Relaxed structures from a DFT study of the etch step (*O)3Si(OH) + H2O(g) + NH3(g) → (*O)2Si(OH)2 + *OH + NH3(g) (H2O breaking the Si-O back bond, with NH3 as the proton's relay) on α-cristobalite SiO2(101) with 4.9 single silanols per nm²

They can include metastable forms, forms that only their symmetry keeps from distorting, and reference structures, such as a clean host or a free molecule. Many lattices were held, and may come from another functional. Learned potentials proposed many of the starting structures, and made any amorphous part.

A slab (21 H, 1 N, 65 O and 32 Si atoms), relaxed in r2SCAN+rVV10 with the first 40 atoms held:
119
Lattice="12.8567 0 0 -2.0524 12.6918 0 0 0 25" pbc="T T F"
H 7.08 2.814 6
H 3.353 5.987 6
H -0.375 9.16 6
H 8.755 12.333 6
H 1.73 0.184 6.474
H 10.859 3.357 6.474
H 7.132 6.53 6.474
H 3.405 9.703 6.474
O 5.86 1.102 7.332
O 2.133 4.275 7.332
O 11.262 7.448 7.332
O 7.535 10.621 7.332
Si 6.589 2.542 7.355
Si 2.862 5.715 7.355
Si -0.866 8.888 7.355
Si 8.264 12.061 7.355
Si 2.254 0.295 7.843
O 9.267 0.518 7.774
Si 11.383 3.467 7.843
O 5.539 3.691 7.774
Si 7.656 6.64 7.843
O 1.812 6.864 7.774
Si 3.929 9.813 7.843
O 10.941 10.037 7.774
O 0 2.816 7.898
O 9.129 5.989 7.898
O 5.402 9.162 7.898
O 1.675 12.335 7.898
Si 5.232 0.017 8.345
O 2.383 1.84 8.29
Si 1.505 3.19 8.345
O 11.512 5.013 8.29
Si 10.634 6.363 8.345
O 7.785 8.186 8.29
Si 6.907 9.536 8.345
O 4.058 11.358 8.29
O 7.806 2.577 8.414
O 4.078 5.75 8.414
O 0.351 8.923 8.414
O 9.481 12.096 8.414
Si 10.778 11.238 8.849
Si 9.108 1.718 8.85
O 10.406 2.679 8.865
Si 5.379 4.893 8.851
O 6.681 5.85 8.865
Si 1.652 8.065 8.856
O 2.953 9.022 8.865
O -0.773 12.19 8.867
O 5.226 0.65 9.828
O 1.535 3.843 9.818
O 10.65 7.002 9.827
O 6.919 10.188 9.822
O 8.942 1.122 10.344
O 5.204 4.309 10.348
O 10.548 10.655 10.336
O 1.472 7.49 10.356
O 0.093 2.179 11.235
O 5.452 8.555 11.25
Si 4.59 0.465 11.299
Si 0.867 3.602 11.263
O 9.17 5.385 11.276
Si 9.982 6.786 11.275
Si 6.252 9.962 11.268
O 1.77 11.734 11.369
O 3.596 1.693 11.621
O -0.163 4.808 11.581
O 8.98 8.008 11.604
O 5.248 11.178 11.62
Si 9.441 1.364 11.868
Si 5.674 4.553 11.877
Si 1.941 7.71 11.894
Si 11.073 10.865 11.854
O -0.325 10.207 12.022
O 10.908 0.761 12.142
O 9.541 2.941 12.192
O 7.134 3.921 12.166
O 5.812 6.125 12.217
O 3.414 7.098 12.152
O -1.627 12.43 12.212
O 2.058 9.275 12.266
O 5.799 0.525 12.376
Si 12.464 1.121 12.371
O 2.014 3.639 12.399
Si 8.688 4.295 12.377
O 11.142 6.789 12.404
Si 4.96 7.49 12.377
O 7.417 9.983 12.391
Si 1.184 10.63 12.409
Si -0.387 5.922 12.739
Si 8.745 9.134 12.747
Si 5.045 12.331 12.738
O 8.389 0.605 12.836
Si 3.344 2.797 12.792
O 0.884 6.917 12.834
O 10.022 10.119 12.838
O 4.611 3.821 12.851
O -0.135 1.775 13.839
O 8.918 4.882 13.883
O 5.205 8.139 13.851
O 1.179 11.197 13.923
H 0.772 1.708 14.179
O 3.028 2.125 14.216
H 9.842 4.892 14.178
O -0.745 5.191 14.152
H 6.124 8.129 14.159
O 8.376 8.436 14.173
O 4.695 11.675 14.192
H -0.299 4.358 14.347
H 1.982 11.561 14.308
H 5.039 10.801 14.403
H 8.908 7.687 14.461
H 3.751 1.619 14.689
H 5.566 4.002 14.999
H 5.655 0.352 15.227
H 7.159 3.707 15.159
O 5.041 1.041 15.517
H 5.588 1.875 15.582
N 6.25 3.516 15.572
H 6.244 3.957 16.485

A slab (21 H, 1 N, 65 O and 32 Si atoms), relaxed in r2SCAN+rVV10 with the first 40 atoms held:
119
Lattice="12.8567 0 0 -2.0524 12.6918 0 0 0 25" pbc="T T F"
H 7.08 2.814 6
H 3.353 5.987 6
H -0.375 9.16 6
H 8.755 12.333 6
H 1.73 0.184 6.474
H 10.859 3.357 6.474
H 7.132 6.53 6.474
H 3.405 9.703 6.474
O 5.86 1.102 7.332
O 2.133 4.275 7.332
O 11.262 7.448 7.332
O 7.535 10.621 7.332
Si 6.589 2.542 7.355
Si 2.862 5.715 7.355
Si -0.866 8.888 7.355
Si 8.264 12.061 7.355
Si 2.254 0.295 7.843
O 9.267 0.518 7.774
Si 11.383 3.467 7.843
O 5.539 3.691 7.774
Si 7.656 6.64 7.843
O 1.812 6.864 7.774
Si 3.929 9.813 7.843
O 10.941 10.037 7.774
O 0 2.816 7.898
O 9.129 5.989 7.898
O 5.402 9.162 7.898
O 1.675 12.335 7.898
Si 5.232 0.017 8.345
O 2.383 1.84 8.29
Si 1.505 3.19 8.345
O 11.512 5.013 8.29
Si 10.634 6.363 8.345
O 7.785 8.186 8.29
Si 6.907 9.536 8.345
O 4.058 11.358 8.29
O 7.806 2.577 8.414
O 4.078 5.75 8.414
O 0.351 8.923 8.414
O 9.481 12.096 8.414
Si 5.379 4.893 8.85
Si 9.108 1.718 8.85
O 10.406 2.68 8.866
O 6.681 5.849 8.866
Si 1.652 8.065 8.855
O 2.953 9.022 8.865
Si 10.778 11.238 8.85
O -0.773 12.19 8.867
O 5.226 0.652 9.827
O 1.532 3.84 9.82
O 10.654 7.003 9.826
O 6.916 10.188 9.823
O 8.942 1.124 10.345
O 5.202 4.309 10.346
O 10.554 10.657 10.34
O 1.472 7.484 10.353
O 0.083 2.179 11.236
O 5.449 8.553 11.248
Si 4.579 0.464 11.293
Si 0.862 3.599 11.263
O 9.173 5.381 11.265
Si 9.982 6.784 11.271
Si 6.249 9.96 11.27
O 1.756 11.734 11.35
O 3.588 1.693 11.617
O -0.166 4.809 11.581
O 8.979 8.005 11.598
O 5.245 11.174 11.628
Si 9.433 1.364 11.871
Si 5.67 4.552 11.876
Si 1.939 7.709 11.89
Si 11.069 10.867 11.862
O -0.329 10.213 12.043
O 10.899 0.761 12.153
O 9.536 2.941 12.197
O 7.133 3.925 12.163
O 5.807 6.125 12.216
O 3.411 7.097 12.154
O -1.637 12.432 12.223
O 2.058 9.276 12.251
O 5.785 0.518 12.374
Si 12.456 1.123 12.377
O 2.006 3.633 12.401
Si 8.686 4.299 12.37
O 11.138 6.787 12.404
Si 4.957 7.489 12.376
O 7.415 9.977 12.393
Si 1.188 10.632 12.403
Si -0.389 5.923 12.738
Si 8.743 9.126 12.745
Si 5.034 12.332 12.74
O 8.376 0.609 12.836
Si 3.34 2.795 12.792
O 4.607 3.82 12.848
O 0.881 6.92 12.832
O 10.017 10.114 12.839
O -0.14 1.784 13.841
O 8.918 4.9 13.873
O 5.203 8.138 13.851
O 1.223 11.204 13.916
H 0.765 1.713 14.182
O 3.031 2.125 14.217
H 9.842 4.902 14.169
O -0.744 5.191 14.152
H 6.123 8.133 14.154
O 8.377 8.415 14.166
O 4.678 11.688 14.199
H -0.306 4.351 14.336
H 2.061 11.49 14.293
H 8.888 7.643 14.43
H 5.036 10.822 14.424
H 3.776 1.667 14.709
H 5.567 4.132 15.014
H 7.171 3.877 15.145
H 5.689 0.471 15.233
O 5.087 1.165 15.533
H 5.633 1.999 15.583
N 6.273 3.659 15.571
H 6.269 4.091 16.489

A slab (21 H, 1 N, 65 O and 32 Si atoms), relaxed in r2SCAN+rVV10 with the first 40 atoms held:
119
Lattice="12.8567 0 0 -2.0524 12.6918 0 0 0 25" pbc="T T F"
H 7.08 2.814 6
H 3.353 5.987 6
H -0.375 9.16 6
H 8.755 12.333 6
H 1.73 0.184 6.474
H 10.859 3.357 6.474
H 7.132 6.53 6.474
H 3.405 9.703 6.474
O 5.86 1.102 7.332
O 2.133 4.275 7.332
O 11.262 7.448 7.332
O 7.535 10.621 7.332
Si 6.589 2.542 7.355
Si 2.862 5.715 7.355
Si -0.866 8.888 7.355
Si 8.264 12.061 7.355
Si 2.254 0.295 7.843
O 9.267 0.518 7.774
Si 11.383 3.467 7.843
O 5.539 3.691 7.774
Si 7.656 6.64 7.843
O 1.812 6.864 7.774
Si 3.929 9.813 7.843
O 10.941 10.037 7.774
O 0 2.816 7.898
O 9.129 5.989 7.898
O 5.402 9.162 7.898
O 1.675 12.335 7.898
Si 5.232 0.017 8.345
O 2.383 1.84 8.29
Si 1.505 3.19 8.345
O 11.512 5.013 8.29
Si 10.634 6.363 8.345
O 7.785 8.186 8.29
Si 6.907 9.536 8.345
O 4.058 11.358 8.29
O 7.806 2.577 8.414
O 4.078 5.75 8.414
O 0.351 8.923 8.414
O 9.481 12.096 8.414
Si 9.098 1.714 8.848
Si 5.382 4.895 8.842
O 10.407 2.669 8.868
O 6.684 5.85 8.867
Si 1.651 8.065 8.852
O 2.954 9.018 8.867
Si 10.781 11.24 8.854
O -0.774 12.196 8.866
O 5.268 0.651 9.826
O 1.552 3.801 9.841
O 10.664 6.989 9.832
O 6.904 10.211 9.812
O 8.843 1.11 10.318
O 5.208 4.314 10.34
O 1.446 7.481 10.346
O 10.599 10.675 10.359
O 5.466 8.558 11.206
O 1.766 11.672 11.242
Si 4.639 0.383 11.284
O 0.129 2.13 11.285
Si 0.923 3.541 11.3
O 9.295 5.26 11.259
Si 10.024 6.71 11.281
Si 6.233 10.003 11.27
O 3.616 1.606 11.609
O -0.101 4.747 11.634
O 8.974 7.88 11.638
O 5.25 11.183 11.699
Si 9.379 1.223 11.835
O 10.879 0.623 11.916
Si 5.709 4.559 11.855
Si 1.955 7.678 11.871
Si 11.08 10.84 11.898
O 7.167 3.922 12.135
O 3.432 7.057 12.073
O -0.297 10.242 12.125
O 9.512 2.794 12.24
O 5.837 6.127 12.215
Si 12.367 1.067 12.332
Si 4.967 7.489 12.311
O 2.079 9.239 12.259
O 5.765 0.41 12.424
O 2.077 3.546 12.435
Si 8.74 4.2 12.355
O 11.193 6.743 12.401
O 7.442 9.924 12.357
Si 1.251 10.624 12.37
O -1.678 12.394 12.353
Si 8.738 9.054 12.733
O 8.444 0.41 12.84
Si 3.437 2.723 12.764
O 4.658 3.798 12.826
Si -0.34 5.885 12.76
O 0.928 6.884 12.843
O 10.038 10.017 12.825
Si 4.985 12.247 13.014
O 12.439 1.822 13.783
O 5.133 8.163 13.793
H 4.614 10.13 13.808
O 1.482 11.282 13.845
O 8.962 4.82 13.858
H 9.888 4.854 14.148
H 6.042 8.229 14.124
O 4.485 11.052 14.079
H 2.408 11.202 14.137
O 3.38 2.041 14.237
O -0.696 5.167 14.183
O 8.367 8.38 14.175
H 3.232 1.087 14.255
H -0.287 4.306 14.334
H 8.809 7.555 14.397
H 12.238 1.292 14.559
H 5.775 3.405 14.595
O 6.925 0.561 14.693
H 6.795 1.592 14.821
H 7.357 3.702 14.929
N 6.568 3.1 15.155
H 6.381 0.087 15.329
H 6.33 3.257 16.128

A slab (21 H, 1 N, 65 O and 32 Si atoms), relaxed in r2SCAN+rVV10 with the first 40 atoms held:
119
Lattice="12.8567 0 0 -2.0524 12.6918 0 0 0 25" pbc="T T F"
H 7.08 2.814 6
H 3.353 5.987 6
H -0.375 9.16 6
H 8.755 12.333 6
H 1.73 0.184 6.474
H 10.859 3.357 6.474
H 7.132 6.53 6.474
H 3.405 9.703 6.474
O 5.86 1.102 7.332
O 2.133 4.275 7.332
O 11.262 7.448 7.332
O 7.535 10.621 7.332
Si 6.589 2.542 7.355
Si 2.862 5.715 7.355
Si -0.866 8.888 7.355
Si 8.264 12.061 7.355
Si 2.254 0.295 7.843
O 9.267 0.518 7.774
Si 11.383 3.467 7.843
O 5.539 3.691 7.774
Si 7.656 6.64 7.843
O 1.812 6.864 7.774
Si 3.929 9.813 7.843
O 10.941 10.037 7.774
O 0 2.816 7.898
O 9.129 5.989 7.898
O 5.402 9.162 7.898
O 1.675 12.335 7.898
Si 5.232 0.017 8.345
O 2.383 1.84 8.29
Si 1.505 3.19 8.345
O 11.512 5.013 8.29
Si 10.634 6.363 8.345
O 7.785 8.186 8.29
Si 6.907 9.536 8.345
O 4.058 11.358 8.29
O 7.806 2.577 8.414
O 4.078 5.75 8.414
O 0.351 8.923 8.414
O 9.481 12.096 8.414
Si 9.104 1.719 8.838
Si 5.384 4.896 8.843
O 10.407 2.677 8.863
O 6.682 5.853 8.866
Si 1.649 8.065 8.858
O 2.955 9.014 8.866
Si 10.774 11.24 8.853
O -0.773 12.189 8.868
O 5.297 0.641 9.833
O 10.674 6.985 9.831
O 6.924 10.163 9.837
O 1.535 3.779 9.85
O 8.87 1.107 10.296
O 5.232 4.313 10.346
O 1.437 7.487 10.355
O 10.517 10.702 10.355
O 9.127 5.37 11.232
O 1.809 11.674 11.242
Si 4.642 0.402 11.287
O -0.011 2.144 11.256
Si 0.841 3.521 11.279
Si 9.981 6.748 11.259
O 5.413 8.638 11.316
Si 6.289 10.017 11.317
O 3.576 1.619 11.527
O -0.155 4.749 11.596
O 8.996 7.973 11.586
O 5.467 11.319 11.721
Si 9.288 1.342 11.832
Si 5.659 4.589 11.876
Si 1.884 7.698 11.9
Si 11.03 10.883 11.879
O -0.341 10.307 12
O 10.751 0.671 12.073
O 9.52 2.934 12.116
O 3.372 7.111 12.132
O 5.764 6.16 12.21
O 7.105 3.951 12.268
O 1.932 9.241 12.324
O -1.765 12.436 12.344
Si 12.274 1.101 12.354
O 1.979 3.478 12.441
Si 8.694 4.288 12.357
O 11.121 6.708 12.408
Si 4.907 7.531 12.382
O 7.459 9.907 12.437
Si 1.188 10.675 12.369
O 5.724 0.522 12.477
Si 3.379 2.712 12.694
Si -0.4 5.859 12.747
O 8.18 0.773 12.806
O 4.578 3.803 12.804
O 0.863 6.856 12.842
Si 8.777 9.058 12.767
O 10.047 10.054 12.862
Si 4.904 12.205 13.015
O 3.757 11.004 13.51
O 12.451 1.877 13.792
H 6.591 2.473 13.836
O 1.234 11.419 13.822
O 8.991 4.877 13.854
O 5.081 8.111 13.898
H 4.136 10.214 13.915
H 3.158 1.015 14.13
H 9.929 4.896 14.104
H 2.197 11.38 14.064
O 3.421 1.951 14.153
H -0.396 4.204 14.245
O -0.749 5.099 14.153
H 5.991 8.239 14.198
O 8.47 8.31 14.183
H 8.863 7.442 14.322
H 12.478 1.322 14.576
H 5.188 2.076 14.644
H 8.27 0.019 14.734
N 6.221 2.146 14.737
O 5.337 12.32 14.689
H 6.629 1.188 14.909
H 6.475 2.804 15.468

A slab (21 H, 1 N, 65 O and 32 Si atoms), relaxed in r2SCAN+rVV10 with the first 40 atoms held:
119
Lattice="12.8567 0 0 -2.0524 12.6918 0 0 0 25" pbc="T T F"
H 7.08 2.814 6
H 3.353 5.987 6
H -0.375 9.16 6
H 8.755 12.333 6
H 1.73 0.184 6.474
H 10.859 3.357 6.474
H 7.132 6.53 6.474
H 3.405 9.703 6.474
O 5.86 1.102 7.332
O 2.133 4.275 7.332
O 11.262 7.448 7.332
O 7.535 10.621 7.332
Si 6.589 2.542 7.355
Si 2.862 5.715 7.355
Si -0.866 8.888 7.355
Si 8.264 12.061 7.355
Si 2.254 0.295 7.843
O 9.267 0.518 7.774
Si 11.383 3.467 7.843
O 5.539 3.691 7.774
Si 7.656 6.64 7.843
O 1.812 6.864 7.774
Si 3.929 9.813 7.843
O 10.941 10.037 7.774
O 0 2.816 7.898
O 9.129 5.989 7.898
O 5.402 9.162 7.898
O 1.675 12.335 7.898
Si 5.232 0.017 8.345
O 2.383 1.84 8.29
Si 1.505 3.19 8.345
O 11.512 5.013 8.29
Si 10.634 6.363 8.345
O 7.785 8.186 8.29
Si 6.907 9.536 8.345
O 4.058 11.358 8.29
O 7.806 2.577 8.414
O 4.078 5.75 8.414
O 0.351 8.923 8.414
O 9.481 12.096 8.414
Si 9.106 1.716 8.837
Si 5.377 4.895 8.843
O 10.403 2.681 8.862
O 6.683 5.844 8.869
Si 1.648 8.064 8.861
O 2.956 9.011 8.866
Si 10.775 11.241 8.852
O -0.772 12.189 8.866
O 5.317 0.637 9.836
O 1.534 3.807 9.836
O 10.681 6.998 9.828
O 6.932 10.153 9.838
O 8.913 1.077 10.294
O 5.166 4.322 10.343
O 1.428 7.497 10.361
O 10.517 10.713 10.356
O -0.008 2.164 11.218
O 1.848 11.655 11.238
Si 4.674 0.389 11.296
Si 0.844 3.541 11.263
O 9.112 5.46 11.266
Si 9.997 6.815 11.267
O 5.435 8.629 11.344
Si 6.296 10.016 11.317
O 3.6 1.597 11.532
O -0.159 4.76 11.597
O 9.047 8.065 11.586
O 5.47 11.332 11.68
Si 9.304 1.386 11.823
Si 5.624 4.572 11.867
Si 1.876 7.699 11.909
Si 11.051 10.93 11.869
O 9.524 2.989 12.02
O -0.329 10.334 11.984
O 3.367 7.118 12.126
O 10.76 0.749 12.163
O 7.097 3.958 12.154
O 5.726 6.134 12.242
Si 8.666 4.314 12.303
O -1.73 12.489 12.297
Si 12.304 1.148 12.366
O 2 3.496 12.407
O 11.135 6.745 12.416
Si 4.899 7.526 12.402
O 1.918 9.237 12.351
O 7.461 9.94 12.443
Si 1.199 10.684 12.371
O 5.746 0.495 12.5
Si 3.363 2.67 12.71
O 8.151 0.872 12.8
O 4.611 3.728 12.835
Si -0.405 5.864 12.753
Si 8.804 9.135 12.777
O 0.867 6.847 12.856
O 10.065 10.138 12.879
Si 4.914 12.139 13.014
O 3.737 10.989 13.521
H 7.416 1.87 13.777
O 12.5 1.887 13.821
O 1.227 11.447 13.814
O 8.889 4.757 13.869
O 5.053 8.104 13.918
H 4.113 10.217 13.962
H 3.217 0.934 14.097
O 3.219 1.906 14.143
H 5.977 2.726 14.109
H 9.817 4.846 14.137
O -0.782 5.099 14.148
H 2.184 11.402 14.073
H 0.505 1.752 14.233
H -0.481 4.183 14.223
H 5.952 8.273 14.229
O 8.501 8.398 14.196
N 6.874 2.44 14.518
H 9.151 7.778 14.536
O 5.616 12.007 14.539
H 6.487 12.414 14.559
H 7.418 3.272 14.76
H 6.718 1.844 15.328

A slab (21 H, 1 N, 65 O and 32 Si atoms), relaxed in r2SCAN+rVV10 with the first 40 atoms held:
119
Lattice="12.8567 0 0 -2.0524 12.6918 0 0 0 25" pbc="T T F"
H 7.08 2.814 6
H 3.353 5.987 6
H -0.375 9.16 6
H 8.755 12.333 6
H 1.73 0.184 6.474
H 10.859 3.357 6.474
H 7.132 6.53 6.474
H 3.405 9.703 6.474
O 5.86 1.102 7.332
O 2.133 4.275 7.332
O 11.262 7.448 7.332
O 7.535 10.621 7.332
Si 6.589 2.542 7.355
Si 2.862 5.715 7.355
Si -0.866 8.888 7.355
Si 8.264 12.061 7.355
Si 2.254 0.295 7.843
O 9.267 0.518 7.774
Si 11.383 3.467 7.843
O 5.539 3.691 7.774
Si 7.656 6.64 7.843
O 1.812 6.864 7.774
Si 3.929 9.813 7.843
O 10.941 10.037 7.774
O 0 2.816 7.898
O 9.129 5.989 7.898
O 5.402 9.162 7.898
O 1.675 12.335 7.898
Si 5.232 0.017 8.345
O 2.383 1.84 8.29
Si 1.505 3.19 8.345
O 11.512 5.013 8.29
Si 10.634 6.363 8.345
O 7.785 8.186 8.29
Si 6.907 9.536 8.345
O 4.058 11.358 8.29
O 7.806 2.577 8.414
O 4.078 5.75 8.414
O 0.351 8.923 8.414
O 9.481 12.096 8.414
Si 9.105 1.715 8.855
O 10.409 2.669 8.851
Si 5.376 4.892 8.852
O 6.68 5.843 8.864
Si 1.646 8.06 8.854
O 2.955 9.012 8.871
Si 10.772 11.242 8.851
O -0.77 12.182 8.866
O 1.615 3.904 9.785
O 10.71 7.034 9.808
O 6.869 10.155 9.841
O 5.286 0.553 9.876
O 1.419 7.453 10.337
O 8.944 1.157 10.363
O 5.182 4.311 10.356
O 10.474 10.735 10.355
O 0.322 2.131 11.139
Si 1.004 3.589 11.231
O 8.974 5.676 11.225
Si 10.016 6.906 11.248
O 5.61 8.317 11.24
O 1.689 11.545 11.202
Si 4.598 0.228 11.302
Si 6.233 9.823 11.286
O 3.605 1.474 11.609
O -0.102 4.702 11.593
O 9.192 8.238 11.575
O 9.785 3.266 11.74
O 5.085 10.868 11.711
Si 9.577 1.651 11.779
Si 5.713 4.43 11.878
Si 1.883 7.627 11.878
Si 11.01 10.928 11.867
O 11.008 0.926 11.984
O 7.226 3.888 12.037
O -0.45 10.14 11.966
O 3.385 7.063 12.063
Si 8.747 4.413 12.204
Si 12.556 1.185 12.297
O 2.192 3.614 12.334
O 1.894 9.169 12.315
Si 1.063 10.552 12.334
O -1.567 12.471 12.258
O 5.717 5.957 12.397
O 11.154 6.689 12.379
Si 4.934 7.365 12.366
O 7.383 9.936 12.413
O 5.657 0.109 12.537
Si 3.414 2.623 12.723
Si -0.393 5.808 12.734
O 4.768 3.515 12.839
O 0.889 6.785 12.844
Si 8.773 9.225 12.783
O 9.945 10.325 12.925
O 8.658 1.271 13.018
Si 4.541 11.567 13.085
H 8 1.84 13.638
O -0.102 1.938 13.739
O 8.995 4.811 13.768
O 5.03 8.106 13.825
O 1.064 11.3 13.783
H 6.313 12.616 13.796
O 3.568 10.568 13.935
H 9.927 4.858 14.038
H 0.788 1.87 14.117
O 3.019 1.916 14.142
O -0.78 5.049 14.126
H 3.923 9.675 14.083
O 5.678 11.947 14.147
H 3.148 0.956 14.171
H -0.481 4.13 14.201
H 5.918 8.244 14.183
O 8.46 8.424 14.163
H 1.912 11.095 14.226
H 6.19 2.605 14.305
H 9.088 7.766 14.474
N 7.124 2.444 14.67
H 7.505 3.338 14.966
H 7.056 1.828 15.473

A slab (21 H, 1 N, 65 O and 32 Si atoms), relaxed in r2SCAN+rVV10 with the first 40 atoms held:
119
Lattice="12.8567 0 0 -2.0524 12.6918 0 0 0 25" pbc="T T F"
H 7.08 2.814 6
H 3.353 5.987 6
H -0.375 9.16 6
H 8.755 12.333 6
H 1.73 0.184 6.474
H 10.859 3.357 6.474
H 7.132 6.53 6.474
H 3.405 9.703 6.474
O 5.86 1.102 7.332
O 2.133 4.275 7.332
O 11.262 7.448 7.332
O 7.535 10.621 7.332
Si 6.589 2.542 7.355
Si 2.862 5.715 7.355
Si -0.866 8.888 7.355
Si 8.264 12.061 7.355
Si 2.254 0.295 7.843
O 9.267 0.518 7.774
Si 11.383 3.467 7.843
O 5.539 3.691 7.774
Si 7.656 6.64 7.843
O 1.812 6.864 7.774
Si 3.929 9.813 7.843
O 10.941 10.037 7.774
O 0 2.816 7.898
O 9.129 5.989 7.898
O 5.402 9.162 7.898
O 1.675 12.335 7.898
Si 5.232 0.017 8.345
O 2.383 1.84 8.29
Si 1.505 3.19 8.345
O 11.512 5.013 8.29
Si 10.634 6.363 8.345
O 7.785 8.186 8.29
Si 6.907 9.536 8.345
O 4.058 11.358 8.29
O 7.806 2.577 8.414
O 4.078 5.75 8.414
O 0.351 8.923 8.414
O 9.481 12.096 8.414
Si 9.11 1.72 8.85
O 10.408 2.68 8.867
Si 5.379 4.893 8.855
O 6.682 5.847 8.866
Si 1.65 8.064 8.856
O 2.954 9.02 8.865
Si 10.777 11.237 8.852
O -0.774 12.19 8.867
O 5.224 0.629 9.846
O 1.524 3.857 9.807
O 10.659 7.006 9.823
O 6.944 10.179 9.82
O 10.538 10.662 10.34
O 8.94 1.146 10.351
O 5.203 4.328 10.364
O 1.455 7.491 10.354
O 0.134 2.148 11.228
Si 0.866 3.594 11.249
O 9.182 5.353 11.231
O 5.463 8.523 11.221
Si 4.603 0.413 11.323
Si 9.98 6.766 11.259
Si 6.26 9.934 11.253
O 1.754 11.7 11.369
O -0.192 4.77 11.586
O 8.962 7.971 11.591
O 5.251 11.153 11.568
O 3.615 1.642 11.685
Si 9.431 1.369 11.878
Si 5.666 4.556 11.9
Si 1.919 7.698 11.895
Si 11.056 10.845 11.865
O -0.343 10.183 12.019
O 10.906 0.779 12.142
O 3.399 7.091 12.131
O 7.135 3.936 12.186
O 9.519 2.938 12.254
O 2.044 3.671 12.348
O 5.786 6.122 12.271
O 2.028 9.253 12.298
O -1.652 12.407 12.252
O 5.8 0.424 12.42
Si 12.467 1.116 12.374
Si 8.692 4.315 12.379
O 11.133 6.769 12.396
Si 4.937 7.496 12.367
O 7.411 9.95 12.389
Si 1.161 10.617 12.433
Si -0.403 5.895 12.736
Si 8.733 9.089 12.744
O 8.377 0.595 12.831
Si 3.332 2.798 12.793
O 0.875 6.879 12.828
O 10.005 10.081 12.835
Si 5.078 12.248 12.75
O 4.635 3.771 12.872
O -0.137 1.806 13.829
O 8.94 4.985 13.847
O 5.146 8.206 13.822
O 1.162 11.177 13.936
H 0.787 1.803 14.134
H 9.865 4.981 14.143
O -0.764 5.163 14.149
H 6.058 8.22 14.149
O 2.894 2.191 14.222
H 6.524 2.535 14.179
O 8.377 8.359 14.158
H 4.831 10.566 14.203
O 4.954 11.523 14.191
H -0.377 4.292 14.304
H 8.751 7.484 14.309
H 1.802 11.816 14.305
H 3.47 1.534 14.692
H 7.594 1.574 14.942
N 6.686 2.019 15.041
H 5.411 0.945 15.249
O 4.529 0.44 15.317
H 6.769 2.71 15.779
H 4.432 0.173 16.236

A slab (21 H, 1 N, 65 O and 32 Si atoms), relaxed in r2SCAN+rVV10 with the first 40 atoms held:
119
Lattice="12.8567 0 0 -2.0524 12.6918 0 0 0 25" pbc="T T F"
H 7.08 2.814 6
H 3.353 5.987 6
H -0.375 9.16 6
H 8.755 12.333 6
H 1.73 0.184 6.474
H 10.859 3.357 6.474
H 7.132 6.53 6.474
H 3.405 9.703 6.474
O 5.86 1.102 7.332
O 2.133 4.275 7.332
O 11.262 7.448 7.332
O 7.535 10.621 7.332
Si 6.589 2.542 7.355
Si 2.862 5.715 7.355
Si -0.866 8.888 7.355
Si 8.264 12.061 7.355
Si 2.254 0.295 7.843
O 9.267 0.518 7.774
Si 11.383 3.467 7.843
O 5.539 3.691 7.774
Si 7.656 6.64 7.843
O 1.812 6.864 7.774
Si 3.929 9.813 7.843
O 10.941 10.037 7.774
O 0 2.816 7.898
O 9.129 5.989 7.898
O 5.402 9.162 7.898
O 1.675 12.335 7.898
Si 5.232 0.017 8.345
O 2.383 1.84 8.29
Si 1.505 3.19 8.345
O 11.512 5.013 8.29
Si 10.634 6.363 8.345
O 7.785 8.186 8.29
Si 6.907 9.536 8.345
O 4.058 11.358 8.29
O 7.806 2.577 8.414
O 4.078 5.75 8.414
O 0.351 8.923 8.414
O 9.481 12.096 8.414
Si 9.108 1.719 8.853
O 10.408 2.677 8.867
Si 5.379 4.894 8.853
O 6.682 5.848 8.866
Si 1.65 8.066 8.857
O 2.954 9.021 8.865
Si 10.775 11.237 8.851
O -0.773 12.187 8.867
O 5.234 0.629 9.84
O 1.533 3.839 9.819
O 10.661 7.009 9.821
O 6.948 10.185 9.817
O 10.521 10.662 10.336
O 8.93 1.149 10.357
O 5.198 4.331 10.361
O 1.46 7.503 10.361
O 0.136 2.136 11.24
O 9.207 5.334 11.223
O 5.465 8.527 11.207
Si 4.612 0.423 11.315
Si 0.879 3.576 11.266
Si 9.989 6.756 11.258
Si 6.268 9.933 11.25
O 1.761 11.712 11.383
O -0.169 4.76 11.601
O 8.959 7.95 11.597
O 5.261 11.151 11.576
O 3.627 1.656 11.652
Si 9.428 1.359 11.885
Si 5.669 4.564 11.892
Si 1.921 7.71 11.903
Si 11.051 10.832 11.857
O -0.343 10.173 11.976
O 10.903 0.765 12.129
O 3.404 7.112 12.138
O 7.14 3.95 12.169
O 9.512 2.925 12.276
O 5.786 6.13 12.269
O 2.021 9.265 12.318
O -1.655 12.391 12.256
O 5.816 0.451 12.4
Si 12.462 1.098 12.377
O 2.046 3.635 12.383
Si 8.697 4.313 12.377
O 11.146 6.765 12.387
Si 4.946 7.507 12.364
O 7.419 9.943 12.386
Si 1.146 10.624 12.426
Si -0.393 5.894 12.741
Si 8.735 9.074 12.746
Si 5.07 12.254 12.745
O 8.386 0.574 12.848
Si 3.358 2.78 12.793
O 0.883 6.881 12.832
O 10.012 10.059 12.833
O 4.639 3.782 12.868
O -0.158 1.779 13.838
O 8.94 5 13.838
O 5.178 8.23 13.811
O 1.102 11.183 13.932
H 9.861 4.985 14.147
H 6.086 8.199 14.148
H 0.747 1.728 14.184
O 2.983 2.116 14.216
O -0.766 5.175 14.158
O 8.367 8.349 14.159
H 4.922 10.544 14.186
O 4.84 11.508 14.174
H -0.361 4.319 14.341
H 8.742 7.475 14.319
H 1.608 11.941 14.264
H 6.305 3.03 14.42
H 3.574 1.444 14.621
H 7.514 1.982 14.722
N 6.646 2.354 15.098
H 3.278 12.308 15.213
O 4.769 0.395 15.349
H 5.451 1.136 15.305
H 6.883 2.867 15.94
